Relaxed structures: Au2Ga2Sb

Films of Au2Ga2Sb with (0001) faces were cut to different thicknesses. Each has the bulk's composition, and bare surfaces. Indices refer to the conventional cell of the ordered crystal (P63/mmc). The in-plane lattice was held at the bulk's, and all atoms relaxed.

The (0001) surface of Au2Ga2Sb (P63/mmc), 6.4 Å film, relaxed in r2SCAN:
5
Lattice="4.3212 0 0 -2.1606 3.7423 0 0 0 17.6783" pbc="T T F"
Ga 2.161 1.247 6.555
Au 0 2.495 7.246
Sb 0 0 8.839
Au 0 2.495 10.433
Ga 2.161 1.247 11.123

The (0001) surface of Au2Ga2Sb (P63/mmc), 6.4 Å film, relaxed in PBEsol:
5
Lattice="4.3069 0 0 -2.1534 3.7299 0 0 0 17.6783" pbc="T T F"
Ga 2.153 1.243 6.603
Au 0 2.487 7.281
Sb 0 0 8.839
Au 0 2.487 10.397
Ga 2.153 1.243 11.075

The (0001) surface of Au2Ga2Sb (P63/mmc), 6.4 Å film, relaxed in r2SCAN+SOC:
5
Lattice="4.3105 0 0 -2.1553 3.733 0 0 0 17.6783" pbc="T T F"
Ga 2.155 1.244 6.554
Au 0 2.489 7.249
Sb 0 0 8.839
Au 0 2.489 10.429
Ga 2.155 1.244 11.124

The (0001) surface of Au2Ga2Sb (P63/mmc), 12.8 Å film, relaxed in r2SCAN:
10
Lattice="4.3212 0 0 -2.1606 3.7423 0 0 0 24.0909" pbc="T T F"
Ga 2.161 1.247 6.426
Au 0 2.495 7.184
Sb 0 0 8.851
Au 0 2.495 10.312
Ga 2.161 1.247 11.172
Ga 0 2.495 12.919
Au 2.161 1.247 13.779
Sb 0 0 15.24
Au 2.161 1.247 16.907
Ga 0 2.495 17.665

The (0001) surface of Au2Ga2Sb (P63/mmc), 12.8 Å film, relaxed in PBEsol:
10
Lattice="4.3069 0 0 -2.1534 3.7299 0 0 0 24.0909" pbc="T T F"
Ga 2.153 1.243 6.518
Au 0 2.487 7.26
Sb 0 0 8.863
Au 0 2.487 10.312
Ga 2.153 1.243 11.178
Ga 0 2.487 12.913
Au 2.153 1.243 13.779
Sb 0 0 15.228
Au 2.153 1.243 16.831
Ga 0 2.487 17.573

The (0001) surface of Au2Ga2Sb (P63/mmc), 12.8 Å film, relaxed in r2SCAN+SOC:
10
Lattice="4.3105 0 0 -2.1553 3.733 0 0 0 24.0909" pbc="T T F"
Ga 2.155 1.244 6.439
Au 0 2.489 7.201
Sb 0 0 8.849
Au 0 2.489 10.317
Ga 2.155 1.244 11.177
Ga 0 2.489 12.914
Au 2.155 1.244 13.774
Sb 0 0 15.242
Au 2.155 1.244 16.89
Ga 0 2.489 17.652

The (0001) surface of Au2Ga2Sb (P63/mmc), 19.2 Å film, relaxed in r2SCAN:
15
Lattice="4.3212 0 0 -2.1606 3.7423 0 0 0 30.5036" pbc="T T F"
Ga 2.161 1.247 6.42
Au 0 2.495 7.166
Sb 0 0 8.823
Au 0 2.495 10.277
Ga 2.161 1.247 11.138
Ga 0 2.495 12.872
Au 2.161 1.247 13.748
Sb 0 0 15.252
Au 2.161 1.247 16.756
Ga 0 2.495 17.632
Ga 2.161 1.247 19.366
Au 0 2.495 20.226
Sb 0 0 21.681
Au 0 2.495 23.337
Ga 2.161 1.247 24.084

The (0001) surface of Au2Ga2Sb (P63/mmc), 19.2 Å film, relaxed in PBEsol:
15
Lattice="4.3069 0 0 -2.1534 3.7299 0 0 0 30.5036" pbc="T T F"
Ga 2.153 1.243 6.545
Au 0 2.487 7.274
Sb 0 0 8.875
Au 0 2.487 10.312
Ga 2.153 1.243 11.173
Ga 0 2.487 12.903
Au 2.153 1.243 13.774
Sb 0 0 15.252
Au 2.153 1.243 16.729
Ga 0 2.487 17.601
Ga 2.153 1.243 19.331
Au 0 2.487 20.191
Sb 0 0 21.628
Au 0 2.487 23.229
Ga 2.153 1.243 23.958

The (0001) surface of Au2Ga2Sb (P63/mmc), 19.2 Å film, relaxed in r2SCAN+SOC:
15
Lattice="4.3105 0 0 -2.1553 3.733 0 0 0 30.5036" pbc="T T F"
Ga 2.155 1.244 6.44
Au 0 2.489 7.187
Sb 0 0 8.823
Au 0 2.489 10.287
Ga 2.155 1.244 11.15
Ga 0 2.489 12.873
Au 2.155 1.244 13.752
Sb 0 0 15.252
Au 2.155 1.244 16.752
Ga 0 2.489 17.63
Ga 2.155 1.244 19.354
Au 0 2.489 20.216
Sb 0 0 21.68
Au 0 2.489 23.316
Ga 2.155 1.244 24.064
